Relaxed crystal structures

VSb (Pnma), relaxed in PBEsol:
{"group": "Pnma", "cell": {"a": 6.368, "b": 3.526, "c": 6.479}, "sites": [["V", "4c", 0.0071, 0.25, 0.1679], ["Sb", "4c", 0.1856, 0.25, 0.5779]]}
